Relaxed surfaces of Ba3CoTa2O9 (P-3m1)

Miller indices refer to the conventional cell with roughly a = 5.8 Å, c = 7.1 Å. A slab's termination, or an adsorbate's site, needn't be the most stable one. Unless it was free, the lattice is the bulk crystal's, which may come from another functional.

A (0001) slab with O2H added as an adsorbate (12 Ba, 4 Co, 1 H, 38 O and 8 Ta atoms, net moment 1 μB), relaxed in r2SCAN+U with the first 19 atoms held:
63
Lattice="5.7806 0 0 0 10.0122 0 0 0 30.0404" pbc="T T F"
Co 5.761 0.033 7.303
O 4.159 0.746 7.82
O 1.426 1.009 7.829
Ba 5.758 3.531 7.793
Ba 2.89 8.144 7.899
O 0.063 8.292 7.868
O 3.022 3.286 7.99
O 1.381 5.847 8.03
O 4.369 5.924 8.007
Ta 2.877 1.723 8.929
Ta 0.001 6.655 8.959
O 4.383 2.433 10.185
O 1.449 2.507 10.192
Ba 2.89 5.01 10.155
O 5.753 5.002 10.232
O 4.327 7.582 10.237
O 2.847 9.99 10.207
O 1.449 7.545 10.256
Ba 5.77 10.008 10.409
Ta 5.775 3.339 11.466
Ta 2.88 8.356 11.479
O 0.015 1.732 12.547
O 1.384 4.141 12.518
O 4.363 4.109 12.504
O 2.898 6.74 12.537
Ba 2.884 1.67 12.643
Ba 5.774 6.679 12.646
O 1.485 9.163 12.566
O 4.266 9.191 12.564
Co 5.775 0.003 13.844
Co 2.883 5.011 13.75
Ba 5.771 3.352 14.937
Ba 2.881 8.341 14.934
O 4.387 5.846 15.006
O 1.388 5.86 15.021
O 5.765 8.289 15.037
O 1.498 0.865 15.073
O 4.297 0.899 15.099
O 2.879 3.275 15.05
Ta 2.876 1.669 16.119
Ta 5.768 6.675 16.103
Ba 2.878 5.021 17.211
O 1.419 7.481 17.326
O 4.32 7.472 17.312
O 2.889 0.016 17.375
O 1.403 2.519 17.372
O 4.278 2.552 17.439
O 5.768 5.039 17.363
Ba 5.77 10.008 17.446
Ta 5.764 3.308 18.631
Ta 2.879 8.35 18.61
O 5.765 1.783 19.643
O 1.479 4.149 19.64
O 2.851 6.65 19.616
O 1.498 9.132 19.569
O 4.276 9.091 19.581
O 4.409 4.242 19.728
Ba 2.901 1.467 19.817
Ba 5.777 6.886 19.777
Co 2.866 4.993 20.467
O 3.043 5 22.322
O 1.713 5.594 22.433
H 1.191 4.831 22.719

A (0001) slab with O2H added as an adsorbate (12 Ba, 4 Co, 1 H, 38 O and 8 Ta atoms, net moment 1 μB), relaxed in r2SCAN+U with the first 19 atoms held:
63
Lattice="5.7806 0 0 0 10.0122 0 0 0 30.0404" pbc="T T F"
Co 5.761 0.033 7.303
O 4.159 0.746 7.82
O 1.426 1.009 7.829
Ba 5.758 3.531 7.793
Ba 2.89 8.144 7.899
O 0.063 8.292 7.868
O 3.022 3.286 7.99
O 1.381 5.847 8.03
O 4.369 5.924 8.007
Ta 2.877 1.723 8.929
Ta 0.001 6.655 8.959
O 4.383 2.433 10.185
O 1.449 2.507 10.192
Ba 2.89 5.01 10.155
O 5.753 5.002 10.232
O 4.327 7.582 10.237
O 2.847 9.99 10.207
O 1.449 7.545 10.256
Ba 5.77 10.008 10.409
Ta 5.776 3.34 11.466
Ta 2.881 8.355 11.479
O 0.016 1.732 12.547
O 1.384 4.141 12.518
O 4.364 4.108 12.506
O 2.9 6.739 12.536
Ba 2.886 1.671 12.641
Ba 5.776 6.68 12.647
O 1.487 9.161 12.567
O 4.268 9.189 12.565
Co 0.002 0.001 13.841
Co 2.887 5.01 13.752
Ba 0.001 3.349 14.933
Ba 2.89 8.337 14.938
O 4.396 5.842 15.007
O 1.392 5.857 15.022
O 5.769 8.287 15.039
O 1.506 0.863 15.071
O 4.305 0.9 15.092
O 2.873 3.275 15.052
Ta 2.894 1.665 16.118
Ta 5.778 6.673 16.107
Ba 2.892 5.023 17.204
O 1.424 7.482 17.329
O 4.321 7.472 17.306
O 2.902 0.016 17.367
O 1.388 2.501 17.375
O 4.266 2.571 17.432
O 5.764 5.039 17.374
Ba 0.01 10.001 17.442
Ta 0.021 3.301 18.623
Ta 2.906 8.348 18.612
O 5.68 1.785 19.642
O 1.513 4.087 19.62
O 2.893 6.658 19.627
O 1.525 9.132 19.574
O 4.305 9.1 19.567
Ba 2.927 1.457 19.823
O 4.429 4.271 19.763
Ba 0.033 6.896 19.794
Co 2.917 4.985 20.447
O 2.483 5.051 22.237
O 1.176 5.688 22.299
H 0.63 4.944 22.592

A (0001) slab with O2H added as an adsorbate (12 Ba, 4 Co, 1 H, 38 O and 8 Ta atoms, net moment 1 μB), relaxed in r2SCAN+U with the first 19 atoms held:
63
Lattice="5.7806 0 0 0 10.0122 0 0 0 30.0404" pbc="T T F"
Co 5.761 0.033 7.303
O 4.159 0.746 7.82
O 1.426 1.009 7.829
Ba 5.758 3.531 7.793
Ba 2.89 8.144 7.899
O 0.063 8.292 7.868
O 3.022 3.286 7.99
O 1.381 5.847 8.03
O 4.369 5.924 8.007
Ta 2.877 1.723 8.929
Ta 0.001 6.655 8.959
O 4.383 2.433 10.185
O 1.449 2.507 10.192
Ba 2.89 5.01 10.155
O 5.753 5.002 10.232
O 4.327 7.582 10.237
O 2.847 9.99 10.207
O 1.449 7.545 10.256
Ba 5.77 10.008 10.409
Ta 5.778 3.34 11.466
Ta 2.882 8.355 11.478
O 0.018 1.733 12.548
O 1.389 4.14 12.515
O 4.369 4.112 12.508
O 2.902 6.74 12.54
Ba 2.888 1.671 12.636
Ba 5.775 6.678 12.647
O 1.491 9.165 12.573
O 4.271 9.189 12.555
Co 5.773 0.001 13.839
Co 2.887 5.011 13.752
Ba 0.003 3.351 14.935
Ba 2.887 8.338 14.934
O 2.893 3.276 15.047
O 4.389 5.836 15.032
O 1.383 5.853 15.015
O 5.748 8.285 15.031
O 1.489 0.879 15.093
O 4.283 0.878 15.068
Ta 2.891 1.67 16.113
Ta 5.78 6.682 16.11
Ba 2.894 5.025 17.206
O 1.446 7.524 17.269
O 2.906 0.026 17.378
O 4.397 2.525 17.372
O 1.501 2.551 17.413
O 0.048 5.056 17.405
O 4.343 7.458 17.351
Ba 5.763 10.01 17.445
Ta 0.006 3.308 18.632
Ta 2.85 8.363 18.61
O 0.061 1.779 19.636
O 4.33 4.106 19.648
O 2.713 6.662 19.598
O 1.462 9.141 19.551
O 4.245 9.09 19.598
Ba 2.88 1.494 19.795
O 1.495 4.164 19.752
Ba 5.734 6.89 19.797
Co 2.923 5.042 20.426
O 3.954 5.531 21.831
O 3.138 6.46 22.58
H 2.801 5.878 23.276

A (0001) slab with O2H added as an adsorbate (12 Ba, 4 Co, 1 H, 38 O and 8 Ta atoms, net moment 1 μB), relaxed in r2SCAN+U with the first 19 atoms held:
63
Lattice="5.7806 0 0 0 10.0122 0 0 0 30.0404" pbc="T T F"
Co 5.761 0.033 7.303
O 4.159 0.746 7.82
O 1.426 1.009 7.829
Ba 5.758 3.531 7.793
Ba 2.89 8.144 7.899
O 0.063 8.292 7.868
O 3.022 3.286 7.99
O 1.381 5.847 8.03
O 4.369 5.924 8.007
Ta 2.877 1.723 8.929
Ta 0.001 6.655 8.959
O 4.383 2.433 10.185
O 1.449 2.507 10.192
Ba 2.89 5.01 10.155
O 5.753 5.002 10.232
O 4.327 7.582 10.237
O 2.847 9.99 10.207
O 1.449 7.545 10.256
Ba 5.77 10.008 10.409
Ta 5.777 3.341 11.465
Ta 2.883 8.353 11.478
O 0.019 1.732 12.546
O 1.387 4.146 12.513
O 4.366 4.111 12.503
O 2.902 6.736 12.532
Ba 2.888 1.663 12.636
Ba 5.779 6.68 12.648
O 1.49 9.163 12.568
O 4.269 9.19 12.563
Co 0.008 0.003 13.841
Co 2.892 5.015 13.756
Ba 0.007 3.35 14.931
Ba 2.896 8.353 14.939
O 4.405 5.838 15.01
O 1.399 5.852 15.02
O 5.779 8.287 15.033
O 1.514 0.867 15.075
O 4.311 0.898 15.09
O 2.883 3.279 15.054
Ta 2.904 1.67 16.119
Ta 0.008 6.677 16.106
Ba 2.903 5.028 17.193
O 1.437 7.488 17.318
O 4.336 7.479 17.302
O 2.914 0.022 17.37
O 1.412 2.51 17.383
O 4.289 2.57 17.421
O 0 5.043 17.375
Ba 0.018 10.005 17.444
Ta 0.031 3.303 18.625
Ta 2.917 8.35 18.608
O 5.693 1.778 19.632
O 2.906 6.653 19.61
O 1.533 9.126 19.573
O 4.313 9.099 19.57
O 1.502 4.094 19.652
O 4.427 4.258 19.75
Ba 2.935 1.458 19.82
Ba 0.045 6.893 19.797
Co 2.927 4.987 20.441
O 2.588 5.149 22.244
O 1.351 5.909 22.356
H 0.85 5.328 22.944

A (0001) slab (12 Ba, 4 Co, 36 O and 8 Ta atoms), relaxed in r2SCAN+U with the first 19 atoms held:
60
Lattice="5.7806 0 0 0 10.0122 0 0 0 30.0404" pbc="T T F"
Co 5.761 0.033 7.303
O 4.159 0.746 7.82
O 1.426 1.009 7.829
Ba 5.758 3.531 7.793
Ba 2.89 8.144 7.899
O 0.063 8.292 7.868
O 3.022 3.286 7.99
O 1.381 5.847 8.03
O 4.369 5.924 8.007
Ta 2.877 1.723 8.929
Ta 0.001 6.655 8.959
O 4.383 2.433 10.185
O 1.449 2.507 10.192
Ba 2.89 5.01 10.155
O 5.753 5.002 10.232
O 4.327 7.582 10.237
O 2.847 9.99 10.207
O 1.449 7.545 10.256
Ba 5.77 10.008 10.409
Ta 5.777 3.34 11.465
Ta 2.882 8.353 11.479
O 0.02 1.731 12.544
O 1.385 4.149 12.51
O 4.365 4.11 12.504
O 2.907 6.734 12.53
Ba 2.887 1.662 12.64
Ba 5.778 6.679 12.645
O 1.488 9.157 12.572
O 4.268 9.189 12.564
Co 2.887 5.011 13.746
Co 0 0.004 13.841
Ba 0.001 3.338 14.936
Ba 2.892 8.36 14.941
O 2.862 3.281 15.045
O 4.407 5.827 15.019
O 1.402 5.872 15.007
O 5.759 8.288 15.049
O 1.506 0.865 15.071
O 4.305 0.909 15.079
Ta 2.891 1.67 16.123
Ta 0.006 6.671 16.105
Ba 2.897 5.018 17.148
O 2.928 0.011 17.35
O 4.336 7.432 17.34
O 1.436 7.49 17.325
Ba 5.778 -0.001 17.434
O 1.433 2.489 17.4
O 4.282 2.596 17.4
O 0.065 5.031 17.372
Ta 0.007 3.289 18.65
Ta 2.886 8.356 18.628
O 5.606 1.74 19.602
O 4.305 9.085 19.57
O 1.515 9.19 19.555
O 2.815 6.727 19.712
Ba 5.774 6.879 19.705
Ba 2.9 1.463 19.802
O 1.47 3.952 19.78
O 4.552 4.337 19.753
Co 2.907 4.948 20.23
